Relaxed structures from a DFT study of gaseous AlHI2; name: hydridodiiodoaluminium

They can include metastable forms and fragments. An ion may have rearranged or come apart. Learned potentials proposed many of the starting structures.

The cation of AlHI2 (1 Al, 1 H and 2 I atoms, charge +1, doublet), relaxed in ωB97X-D3(BJ):
4
pbc="F F F"
Al 0.248 -0.282 -0.393
H 0.938 -1.087 -1.519
I -0.794 1.934 -0.064
I -0.391 -0.565 1.976

The anion of AlHI2 (1 Al, 1 H and 2 I atoms, charge -1, doublet), relaxed in ωB97X-D3(BJ):
4
pbc="F F F"
Al 0.627 -0.209 -0.078
H 0.143 -1.017 -1.386
I 0.016 2.283 -0.464
I -0.786 -1.057 1.928
